Relaxed structures: P63/mmc NiAs(10-10) on Fm-3m TiN(100)

3 cells of NiAs(10-10) on 6 of TiN(100), with [1-21-3] along [011]; the film is strained by +2.7% and −2.9% in the plane and +0.2% along its normal. The learned potential PET-MAD placed the film on the substrate, for up to three pairs of terminations. DFT then relaxed up to 6 Å on each side of the interface, with the rest of the substrate held and the rest of the film rigid, and the same atoms of each slab alone.

The interface (24 As, 36 N, 24 Ni and 36 Ti atoms), relaxed in r2SCAN+rVV10:
120
Lattice="5.9858 0 0 0 8.9787 0 0 0 38.4" pbc="T T F"
N 0.001 0 7.076
N 2.994 0 7.076
N 0.001 2.993 7.076
N 2.994 2.993 7.076
N 0.001 5.985 7.076
N 2.994 5.985 7.076
Ti 1.496 1.494 7.258
Ti 4.489 1.494 7.258
Ti 1.496 4.487 7.258
Ti 4.489 4.487 7.258
Ti 1.496 7.48 7.258
Ti 4.489 7.48 7.258
N 1.496 1.495 9.239
N 4.489 1.495 9.239
N 1.496 4.488 9.239
N 4.489 4.488 9.239
N 1.496 7.481 9.239
N 4.489 7.481 9.239
Ti 2.991 2.991 9.259
Ti 5.984 2.991 9.259
Ti 2.991 5.984 9.259
Ti 5.984 5.984 9.259
Ti 2.991 8.977 9.259
Ti 5.984 8.977 9.259
Ti 1.494 1.496 11.339
Ti 4.487 1.496 11.339
Ti 1.494 4.489 11.339
Ti 4.487 4.489 11.339
Ti 1.494 7.482 11.339
Ti 4.487 7.482 11.339
N -0.001 2.992 11.369
N 2.992 2.992 11.369
N -0.001 5.984 11.369
N 2.992 5.984 11.369
N -0.001 8.977 11.369
N 2.992 8.977 11.369
N 1.495 1.497 13.445
N 4.487 1.496 13.446
N 1.495 4.488 13.45
N 4.487 4.489 13.45
N 1.495 7.481 13.446
N 4.488 7.48 13.445
Ti 2.991 -0.001 13.49
Ti 5.984 0 13.476
Ti 0.001 2.991 13.493
Ti 2.989 2.995 13.482
Ti 2.993 5.982 13.482
Ti 5.982 5.987 13.493
N 2.991 -0.001 15.607
N 5.984 -0.001 15.578
Ti 1.495 1.494 15.563
Ti 4.489 1.502 15.567
N 2.99 2.991 15.602
N 5.983 2.995 15.614
Ti 1.504 4.494 15.574
Ti 4.479 4.484 15.574
N 2.992 5.987 15.602
N 5.985 5.982 15.614
Ti 1.493 7.476 15.567
Ti 4.488 7.484 15.563
N 1.487 1.476 17.62
Ti 0 2.986 17.639
Ti 5.982 5.993 17.64
N 4.496 7.502 17.62
Ti 2.991 8.978 17.622
Ti 5.984 0 17.657
N 4.476 1.501 17.682
Ti 2.99 2.981 17.681
N 1.485 4.515 17.665
N 4.497 4.462 17.664
Ti 2.992 5.995 17.681
N 1.507 7.476 17.682
As 2.071 2.914 20.207
As 3.925 6.064 20.206
As 0.004 0.001 20.257
Ni 0.05 2.276 21.178
Ni 3.985 3.771 21.238
Ni 2.011 5.208 21.238
Ni 5.946 6.704 21.177
Ni 1.984 0.728 21.254
Ni 4.011 8.25 21.254
As 4.016 1.516 22.072
As 0.005 4.49 22.111
As 1.978 7.463 22.072
As 0.994 1.51 23.239
As 2.998 4.49 23.243
As 5.002 7.469 23.239
Ni 4.992 0.754 24.226
Ni 3.01 2.245 24.216
Ni 0.999 3.741 24.224
Ni 4.997 5.237 24.223
Ni 2.986 6.734 24.217
Ni 1.003 8.225 24.225
As 2.998 0 25.247
As 4.993 2.993 25.247
As 1.003 5.986 25.247
As 2 2.991 26.277
As 3.996 5.984 26.277
As 0.005 8.977 26.277
Ni 1.993 0.749 27.311
Ni 0.011 2.244 27.309
Ni 3.989 3.742 27.311
Ni 2.007 5.237 27.309
Ni 5.984 6.735 27.311
Ni 4.002 8.23 27.309
As 3.995 1.497 28.285
As 0.004 4.49 28.285
As 1.999 7.483 28.285
As 1 1.493 29.471
As 2.995 4.486 29.471
As 4.991 7.479 29.471
Ni 4.942 0.738 30.27
Ni 3.048 2.249 30.274
Ni 0.951 3.73 30.27
Ni 5.043 5.242 30.274
Ni 2.947 6.723 30.27
Ni 1.053 8.235 30.274
As 4.995 2.989 31.337
As 1.004 5.982 31.337
As 2.999 8.975 31.337

The strained slab of P63/mmc NiAs(10-10) alone (24 As and 24 Ni atoms), relaxed in r2SCAN+rVV10:
48
Lattice="5.9858 0 0 0 8.9787 0 0 0 25.6" pbc="T T F"
As 2.002 2.991 7.208
As 3.995 5.987 7.208
As 0.006 8.977 7.208
Ni 1.955 0.739 8.28
Ni 0.051 2.249 8.278
Ni 3.951 3.733 8.28
Ni 2.046 5.242 8.278
Ni 5.945 6.725 8.281
Ni 4.042 8.236 8.278
As 3.996 1.496 9.093
As 0.006 4.487 9.093
As 2.001 7.48 9.092
As 1.003 1.497 10.279
As 2.998 4.49 10.279
As 4.993 7.483 10.28
Ni 4.987 0.753 11.264
Ni 3.004 2.241 11.263
Ni 0.997 3.746 11.263
Ni 4.999 5.234 11.264
Ni 2.992 6.739 11.264
Ni 1.009 8.226 11.264
As 2.998 0.001 12.282
As 4.993 2.994 12.282
As 1.002 5.987 12.282
As 0.005 -0.001 13.312
As 2 2.992 13.312
As 3.996 5.985 13.312
Ni 1.993 0.75 14.346
Ni 0.011 2.245 14.345
Ni 3.989 3.743 14.346
Ni 2.006 5.238 14.345
Ni 5.984 6.736 14.346
Ni 4.002 8.231 14.345
As 3.994 1.498 15.32
As 0.004 4.491 15.32
As 1.999 7.484 15.32
As 1 1.494 16.506
As 2.995 4.487 16.506
As 4.99 7.48 16.506
Ni 4.942 0.738 17.306
Ni 3.048 2.25 17.309
Ni 0.951 3.731 17.306
Ni 5.043 5.243 17.309
Ni 2.946 6.724 17.306
Ni 1.053 8.236 17.309
As 4.995 2.99 18.373
As 1.004 5.982 18.373
As 2.999 8.975 18.373
